Relaxed structures from a DFT study of ZnEt2 adsorbed on Si0.5Ge0.5(100), with OH on each dimer's Si and H on its Ge, on alternate sides of the row

They can include metastable forms and reference structures, such as a clean host or a free molecule. Learned potentials proposed many of the starting structures, and made any amorphous part.

A slab (C4Ge28H34O4Si28Zn), relaxed in r2SCAN+rVV10 with the first 32 atoms held:
99
Lattice="11.0667 0 0 0 11.0667 0 0 0 35" pbc="T T F"
H 3.598 0.842 5.015
H 9.121 0.841 5.006
H 4.704 1.916 5.021
H 10.257 1.954 5.036
H 0.807 3.582 5.037
H 6.372 3.599 5.017
H 1.93 4.685 5.029
H 7.483 4.721 5.046
H 9.133 6.326 5.044
H 3.584 6.371 5
H 4.724 7.489 5.036
H 10.237 7.505 5.044
H 0.831 9.102 5.049
H 6.342 9.119 5.042
H 1.928 10.234 5.017
H 7.467 10.225 5.018
Ge 2.767 0 5.959
Ge 8.3 0 5.959
Si 0 2.767 5.959
Ge 5.533 2.767 5.959
Ge 2.767 5.533 5.959
Si 8.3 5.533 5.959
Si 0 8.3 5.959
Si 5.533 8.3 5.959
Si 1.383 1.383 7.343
Ge 6.917 1.383 7.343
Si 4.15 4.15 7.343
Ge 9.683 4.15 7.343
Si 1.383 6.917 7.343
Si 6.917 6.917 7.343
Ge 4.15 9.683 7.343
Ge 9.683 9.683 7.343
Si 2.724 2.81 8.674
Si 0.048 5.517 8.703
Ge 5.537 5.526 8.722
Ge 2.754 8.274 8.74
Si 8.257 8.306 8.687
Si 5.547 11.051 8.715
Ge 11.065 0.042 8.76
Ge 8.332 2.739 8.787
Ge 4.118 1.392 9.989
Ge 9.664 6.907 9.988
Si 1.367 4.132 10.132
Si 6.935 4.157 10.069
Si 1.395 9.694 10.055
Si 9.716 1.398 10.225
Ge 4.16 6.908 10.215
Ge 6.907 9.672 10.165
Si 2.767 11.054 11.347
Ge 5.539 2.77 11.389
Si 8.288 5.54 11.359
Ge 11.054 8.323 11.377
Ge 8.339 0 11.634
Si 0.033 2.772 11.568
Ge 2.724 5.491 11.622
Si 5.534 8.3 11.618
Si 1.442 1.284 12.8
Si 6.986 6.849 12.828
Si 4.081 9.758 12.813
Ge 9.656 4.252 12.857
Ge 1.288 6.981 12.948
Si 9.764 9.613 12.915
Ge 6.837 1.427 12.959
Ge 4.221 4.083 12.971
Si 5.003 0.401 14.12
Ge 3.264 2.14 14.117
Si 6.091 5.077 14.113
Ge 8.779 7.793 14.12
Ge 2.264 8.891 14.113
Si 0.488 10.602 14.076
Ge 7.808 3.322 14.157
Si 10.512 6.073 14.174
H 8.344 8.162 15.545
H 2.823 2.461 15.568
H 8.236 3.001 15.595
H 2.681 8.563 15.555
O 5.324 10.867 15.626
O 0.006 11.044 15.6
H 2.573 5.473 15.727
O 5.734 5.531 15.697
O 10.778 5.724 15.759
H 5.499 6.457 15.82
H 0.612 5.491 16.031
H 0.633 0.479 16.127
H 5.609 0.446 16.286
H 5.984 2.385 16.291
C 2.668 5.204 16.791
Zn 4.228 4.043 16.907
H 1.808 4.572 17.05
C 5.576 2.687 17.266
H 3.553 7.094 17.447
H 1.8 7.084 17.54
H 5.075 1.808 17.693
C 2.691 6.459 17.668
H 7.221 4.026 17.767
C 6.721 3.145 18.174
H 7.485 2.372 18.307
H 2.753 6.199 18.727
H 6.357 3.413 19.169

A slab (C4Ge28H34O4Si28Zn), relaxed in r2SCAN+rVV10 with the first 32 atoms held:
99
Lattice="11.0667 0 0 0 11.0667 0 0 0 35" pbc="T T F"
H 3.598 0.842 5.015
H 9.121 0.841 5.006
H 4.704 1.916 5.021
H 10.257 1.954 5.036
H 0.807 3.582 5.037
H 6.372 3.599 5.017
H 1.93 4.685 5.029
H 7.483 4.721 5.046
H 9.133 6.326 5.044
H 3.584 6.371 5
H 4.724 7.489 5.036
H 10.237 7.505 5.044
H 0.831 9.102 5.049
H 6.342 9.119 5.042
H 1.928 10.234 5.017
H 7.467 10.225 5.018
Ge 2.767 0 5.959
Ge 8.3 0 5.959
Si 0 2.767 5.959
Ge 5.533 2.767 5.959
Ge 2.767 5.533 5.959
Si 8.3 5.533 5.959
Si 0 8.3 5.959
Si 5.533 8.3 5.959
Si 1.383 1.383 7.343
Ge 6.917 1.383 7.343
Si 4.15 4.15 7.343
Ge 9.683 4.15 7.343
Si 1.383 6.917 7.343
Si 6.917 6.917 7.343
Ge 4.15 9.683 7.343
Ge 9.683 9.683 7.343
Si 2.725 2.81 8.675
Si 0.049 5.517 8.703
Ge 5.537 5.527 8.723
Ge 2.754 8.274 8.741
Si 8.257 8.306 8.687
Si 5.546 11.052 8.715
Ge 0 0.041 8.761
Ge 8.332 2.738 8.786
Ge 4.117 1.392 9.991
Ge 9.666 6.907 9.987
Si 1.369 4.133 10.132
Si 6.935 4.156 10.068
Si 1.396 9.693 10.059
Si 9.717 1.398 10.224
Ge 4.16 6.91 10.216
Ge 6.906 9.673 10.163
Ge 5.539 2.771 11.389
Si 8.291 5.539 11.354
Ge 11.054 8.32 11.381
Si 2.77 11.052 11.352
Ge 8.339 -0.001 11.63
Si 0.036 2.772 11.566
Ge 2.723 5.495 11.625
Si 5.534 8.303 11.618
Si 1.441 1.283 12.801
Si 6.984 6.846 12.818
Si 4.082 9.757 12.822
Ge 9.658 4.25 12.851
Si 9.764 9.616 12.914
Ge 6.839 1.427 12.955
Ge 4.215 4.08 12.972
Ge 1.288 6.982 12.956
Si 5.009 0.404 14.122
Ge 3.265 2.137 14.118
Ge 7.806 3.328 14.146
Si 6.078 5.083 14.102
Ge 8.775 7.79 14.11
Ge 2.264 8.892 14.121
Si 0.487 10.602 14.079
Si 10.507 6.07 14.172
H 8.335 8.148 15.54
H 2.827 2.461 15.572
H 8.234 3.004 15.585
O 5.622 5.564 15.648
H 2.674 8.569 15.564
O 5.334 10.886 15.634
O 0.001 11.048 15.6
H 2.502 5.408 15.742
O 10.746 5.723 15.762
H 0.571 5.474 16.048
H 0.63 0.481 16.128
H 6.185 6.221 16.07
H 5.622 0.471 16.286
H 5.968 2.419 16.304
C 2.6 5.166 16.812
Zn 4.169 4.024 16.93
H 1.741 4.545 17.1
C 5.568 2.72 17.283
H 3.517 7.058 17.385
H 1.765 7.073 17.528
H 5.108 1.831 17.734
H 7.191 4.109 17.725
C 2.653 6.444 17.653
C 6.716 3.227 18.161
H 7.502 2.477 18.296
H 2.736 6.216 18.718
H 6.363 3.508 19.156

A slab (C4Ge28H34O4Si28Zn), relaxed in r2SCAN+rVV10 with the first 32 atoms held:
99
Lattice="11.0667 0 0 0 11.0667 0 0 0 35" pbc="T T F"
H 3.598 0.842 5.015
H 9.121 0.841 5.006
H 4.704 1.916 5.021
H 10.257 1.954 5.036
H 0.807 3.582 5.037
H 6.372 3.599 5.017
H 1.93 4.685 5.029
H 7.483 4.721 5.046
H 9.133 6.326 5.044
H 3.584 6.371 5
H 4.724 7.489 5.036
H 10.237 7.505 5.044
H 0.831 9.102 5.049
H 6.342 9.119 5.042
H 1.928 10.234 5.017
H 7.467 10.225 5.018
Ge 2.767 0 5.959
Ge 8.3 0 5.959
Si 0 2.767 5.959
Ge 5.533 2.767 5.959
Ge 2.767 5.533 5.959
Si 8.3 5.533 5.959
Si 0 8.3 5.959
Si 5.533 8.3 5.959
Si 1.383 1.383 7.343
Ge 6.917 1.383 7.343
Si 4.15 4.15 7.343
Ge 9.683 4.15 7.343
Si 1.383 6.917 7.343
Si 6.917 6.917 7.343
Ge 4.15 9.683 7.343
Ge 9.683 9.683 7.343
Si 2.724 2.81 8.675
Si 0.049 5.516 8.703
Ge 5.538 5.525 8.722
Ge 2.754 8.273 8.741
Si 8.258 8.306 8.687
Si 5.547 11.051 8.714
Ge 11.065 0.042 8.76
Ge 8.333 2.738 8.787
Ge 4.119 1.392 9.988
Ge 9.665 6.906 9.987
Si 1.366 4.131 10.132
Si 6.936 4.155 10.07
Si 1.394 9.694 10.054
Si 9.718 1.398 10.226
Ge 4.16 6.906 10.215
Ge 6.909 9.674 10.164
Si 2.766 11.056 11.345
Ge 5.54 2.767 11.391
Si 8.289 5.54 11.357
Ge 11.054 8.322 11.377
Ge 8.342 0 11.635
Si 0.034 2.772 11.572
Ge 2.725 5.488 11.622
Si 5.536 8.3 11.613
Si 1.447 1.285 12.806
Si 6.989 6.851 12.824
Si 4.081 9.758 12.803
Ge 9.654 4.253 12.859
Ge 1.29 6.98 12.947
Si 9.767 9.612 12.915
Ge 6.841 1.427 12.964
Ge 4.221 4.08 12.971
Si 5.01 0.392 14.115
Ge 3.272 2.137 14.128
Si 6.089 5.082 14.107
Ge 8.779 7.793 14.12
Ge 2.268 8.891 14.109
Si 0.49 10.601 14.076
Ge 7.805 3.327 14.163
Si 10.514 6.073 14.173
H 8.34 8.162 15.544
H 2.833 2.462 15.579
H 8.225 3.014 15.605
H 2.688 8.565 15.551
O 5.332 10.807 15.6
O 0.007 11.042 15.6
H 2.583 5.495 15.74
O 5.73 5.546 15.689
O 10.785 5.718 15.756
H 5.472 6.468 15.799
H 0.622 5.499 16.027
H 0.627 0.492 16.121
H 5.605 0.338 16.305
H 5.935 2.338 16.359
C 2.68 5.234 16.806
Zn 4.26 4.098 16.937
H 1.827 4.593 17.068
C 5.589 2.735 17.324
H 1.788 7.109 17.54
H 3.541 7.138 17.456
C 2.685 6.495 17.676
H 6.473 3.22 17.75
H 4.221 1.101 17.852
C 5.108 1.607 18.244
H 5.874 0.84 18.417
H 2.745 6.242 18.737
H 4.835 1.991 19.229

A slab (C4Ge28H34O4Si28Zn), relaxed in r2SCAN+rVV10 with the first 32 atoms held:
99
Lattice="11.0667 0 0 0 11.0667 0 0 0 35" pbc="T T F"
H 3.598 0.842 5.015
H 9.121 0.841 5.006
H 4.704 1.916 5.021
H 10.257 1.954 5.036
H 0.807 3.582 5.037
H 6.372 3.599 5.017
H 1.93 4.685 5.029
H 7.483 4.721 5.046
H 9.133 6.326 5.044
H 3.584 6.371 5
H 4.724 7.489 5.036
H 10.237 7.505 5.044
H 0.831 9.102 5.049
H 6.342 9.119 5.042
H 1.928 10.234 5.017
H 7.467 10.225 5.018
Ge 2.767 0 5.959
Ge 8.3 0 5.959
Si 0 2.767 5.959
Ge 5.533 2.767 5.959
Ge 2.767 5.533 5.959
Si 8.3 5.533 5.959
Si 0 8.3 5.959
Si 5.533 8.3 5.959
Si 1.383 1.383 7.343
Ge 6.917 1.383 7.343
Si 4.15 4.15 7.343
Ge 9.683 4.15 7.343
Si 1.383 6.917 7.343
Si 6.917 6.917 7.343
Ge 4.15 9.683 7.343
Ge 9.683 9.683 7.343
Si 5.541 -0.001 8.718
Si 2.758 2.799 8.674
Si 0.036 5.522 8.699
Ge 5.522 5.536 8.721
Ge 2.752 8.277 8.741
Si 8.263 8.289 8.69
Ge 11.064 0.037 8.762
Ge 8.332 2.736 8.787
Ge 4.162 1.42 10.049
Ge 9.641 6.877 10.027
Si 1.391 4.142 10.073
Si 6.916 4.154 10.051
Si 1.395 9.691 10.064
Ge 6.898 9.666 10.128
Si 9.713 1.392 10.224
Ge 4.152 6.921 10.226
Si 2.764 0.005 11.352
Si 8.217 5.506 11.39
Ge 11.045 8.31 11.387
Si 0.083 2.788 11.488
Ge 5.586 2.834 11.485
Ge 2.705 5.484 11.602
Si 5.536 8.33 11.611
Ge 8.303 11.042 11.601
Si 1.446 1.32 12.79
Ge 9.664 4.187 12.762
Si 6.944 6.857 12.847
Si 4.084 9.799 12.827
Si 9.749 9.621 12.894
Ge 6.89 1.42 13.005
Ge 4.186 4.136 13.002
Ge 1.282 6.97 12.971
H 9.765 1.425 14.041
Si 5.005 0.464 14.145
Ge 3.237 2.184 14.142
Si 10.463 5.999 14.093
Ge 8.78 7.788 14.096
Ge 2.205 8.948 14.097
Si 0.462 10.646 14.052
Ge 8.688 2.527 14.279
Si 5.504 5.672 14.305
H 4.121 7.451 14.523
O 4.557 6.792 15.073
H 6.665 3.826 15.394
H 8.387 8.12 15.549
H 2.773 2.483 15.579
O 10.598 5.318 15.631
H 2.584 8.667 15.568
O 5.453 0.005 15.675
O 0.21 10.969 15.661
H 10.577 0.541 15.834
C 6.316 4.799 15.754
H 7.202 5.381 16.047
H 4.853 10.486 16.145
Zn 8.969 3.507 16.43
H 10.84 5.903 16.356
H 4.498 4.028 16.669
C 5.381 4.607 16.95
H 5.038 5.565 17.338
H 5.887 4.07 17.756
C 9.145 4.08 18.28
H 0.25 4.38 18.263
H 8.864 5.139 18.32
H 10.823 2.816 18.876
H 8.406 3.549 18.887
C 10.549 3.873 18.854
H 10.632 4.247 19.878

A slab (C4Ge28H34O4Si28Zn), relaxed in r2SCAN+rVV10 with the first 32 atoms held:
99
Lattice="11.0667 0 0 0 11.0667 0 0 0 35" pbc="T T F"
H 3.598 0.842 5.015
H 9.121 0.841 5.006
H 4.704 1.916 5.021
H 10.257 1.954 5.036
H 0.807 3.582 5.037
H 6.372 3.599 5.017
H 1.93 4.685 5.029
H 7.483 4.721 5.046
H 9.133 6.326 5.044
H 3.584 6.371 5
H 4.724 7.489 5.036
H 10.237 7.505 5.044
H 0.831 9.102 5.049
H 6.342 9.119 5.042
H 1.928 10.234 5.017
H 7.467 10.225 5.018
Ge 2.767 0 5.959
Ge 8.3 0 5.959
Si 0 2.767 5.959
Ge 5.533 2.767 5.959
Ge 2.767 5.533 5.959
Si 8.3 5.533 5.959
Si 0 8.3 5.959
Si 5.533 8.3 5.959
Si 1.383 1.383 7.343
Ge 6.917 1.383 7.343
Si 4.15 4.15 7.343
Ge 9.683 4.15 7.343
Si 1.383 6.917 7.343
Si 6.917 6.917 7.343
Ge 4.15 9.683 7.343
Ge 9.683 9.683 7.343
Si 2.747 2.803 8.675
Si 0.041 5.521 8.708
Ge 5.525 5.54 8.72
Ge 2.751 8.279 8.743
Si 8.262 8.282 8.687
Si 5.539 11.06 8.713
Ge 0.001 0.04 8.761
Ge 8.334 2.739 8.785
Ge 4.143 1.406 10.029
Si 6.927 4.166 10.048
Ge 9.638 6.875 10.029
Si 1.397 4.145 10.101
Si 1.398 9.697 10.068
Ge 6.889 9.651 10.121
Si 9.718 1.396 10.22
Ge 4.153 6.922 10.227
Si 2.764 0.006 11.371
Ge 5.577 2.815 11.424
Si 8.223 5.51 11.412
Ge 11.041 8.318 11.376
Si 0.069 2.797 11.512
Ge 2.729 5.495 11.631
Si 5.52 8.332 11.623
Ge 8.306 11.027 11.565
Si 1.441 1.331 12.803
Ge 9.648 4.183 12.813
Ge 6.863 1.393 12.914
Si 6.947 6.88 12.858
Si 9.745 9.633 12.882
Si 4.061 9.779 12.861
Ge 4.236 4.091 12.992
Ge 1.266 6.981 12.961
Si 5.009 0.456 14.117
Ge 3.253 2.176 14.147
Si 10.472 6.011 14.12
Ge 8.792 7.802 14.098
Ge 2.172 8.953 14.109
Si 0.448 10.655 14.051
H 9.636 1.457 14.241
Ge 8.534 2.551 14.265
Si 5.6 5.58 14.301
H 3.688 7.029 14.668
C 4.445 6.617 15.338
O 6.56 4.864 15.521
H 8.404 8.149 15.55
H 5.607 8.455 15.484
H 2.83 2.504 15.591
H 2.475 8.702 15.594
O 10.677 5.432 15.673
O 0.179 10.982 15.658
O 5.414 11.021 15.65
H 10.616 0.627 15.82
H 3.898 5.926 15.995
H 5.994 0.544 16.14
C 5.118 7.731 16.138
Zn 8.193 3.603 16.332
H 10.912 6.077 16.347
H 6.359 5.306 16.358
H 4.396 8.285 16.741
H 5.883 7.352 16.822
H 7.705 6.273 17.918
C 8.232 4.168 18.201
H 6.33 5.247 18.358
H 9.282 4.346 18.454
C 7.402 5.412 18.523
H 7.915 3.333 18.834
H 7.493 5.72 19.569

A slab (C4Ge28H34O4Si28Zn), relaxed in r2SCAN+rVV10 with the first 32 atoms held:
99
Lattice="11.0667 0 0 0 11.0667 0 0 0 35" pbc="T T F"
H 3.598 0.842 5.015
H 9.121 0.841 5.006
H 4.704 1.916 5.021
H 10.257 1.954 5.036
H 0.807 3.582 5.037
H 6.372 3.599 5.017
H 1.93 4.685 5.029
H 7.483 4.721 5.046
H 9.133 6.326 5.044
H 3.584 6.371 5
H 4.724 7.489 5.036
H 10.237 7.505 5.044
H 0.831 9.102 5.049
H 6.342 9.119 5.042
H 1.928 10.234 5.017
H 7.467 10.225 5.018
Ge 2.767 0 5.959
Ge 8.3 0 5.959
Si 0 2.767 5.959
Ge 5.533 2.767 5.959
Ge 2.767 5.533 5.959
Si 8.3 5.533 5.959
Si 0 8.3 5.959
Si 5.533 8.3 5.959
Si 1.383 1.383 7.343
Ge 6.917 1.383 7.343
Si 4.15 4.15 7.343
Ge 9.683 4.15 7.343
Si 1.383 6.917 7.343
Si 6.917 6.917 7.343
Ge 4.15 9.683 7.343
Ge 9.683 9.683 7.343
Si 2.752 2.803 8.674
Si 0.039 5.522 8.704
Ge 5.53 5.533 8.727
Ge 2.753 8.275 8.741
Si 8.266 8.277 8.686
Si 5.541 11.064 8.709
Ge 11.059 0.048 8.763
Ge 8.333 2.739 8.789
Ge 4.161 1.42 10.034
Ge 9.64 6.87 10.038
Si 1.393 4.145 10.086
Si 6.931 4.16 10.067
Si 1.396 9.7 10.052
Ge 6.891 9.651 10.104
Si 9.709 1.399 10.234
Ge 4.156 6.918 10.227
Si 2.768 0.008 11.342
Si 8.224 5.509 11.432
Ge 11.046 8.326 11.373
Si 0.068 2.813 11.508
Ge 5.588 2.818 11.469
Ge 2.723 5.484 11.618
Si 5.532 8.336 11.605
Ge 8.284 11.02 11.571
Si 1.456 1.334 12.77
Ge 9.664 4.199 12.842
Si 4.066 9.789 12.821
Si 6.934 6.886 12.858
Ge 1.272 6.984 12.949
Si 9.735 9.619 12.883
Ge 6.856 1.371 12.977
Ge 4.224 4.121 13.009
H 9.751 1.331 13.522
Si 0.426 10.687 14.019
Si 4.972 0.442 14.146
Ge 3.24 2.184 14.143
Si 10.501 6.019 14.146
Ge 8.787 7.793 14.113
Ge 2.192 8.963 14.099
Ge 8.754 2.349 14.174
Si 5.573 5.625 14.326
H 3.787 6.975 14.741
H 7.574 4.505 15.227
O 4.563 6.623 15.19
O 11.055 0.102 15.576
H 2.772 2.482 15.582
H 8.385 8.178 15.551
H 2.584 8.665 15.568
C 6.635 4.859 15.665
O 10.817 5.437 15.673
O 5.285 11.056 15.713
H 5.79 2.865 15.904
H 5.388 10.114 15.872
H 0.702 0.136 16.223
H 6.909 5.712 16.3
H 0.184 6.034 16.288
Zn 9.63 2.129 16.364
C 5.976 3.762 16.499
H 5.018 4.091 16.908
H 6.611 3.465 17.338
H 1.34 1.542 17.775
C 10.363 2.218 18.163
H 0.254 0.262 18.344
H 10.627 3.268 18.324
C 0.503 1.322 18.447
H 9.554 1.997 18.867
H 0.883 1.455 19.464
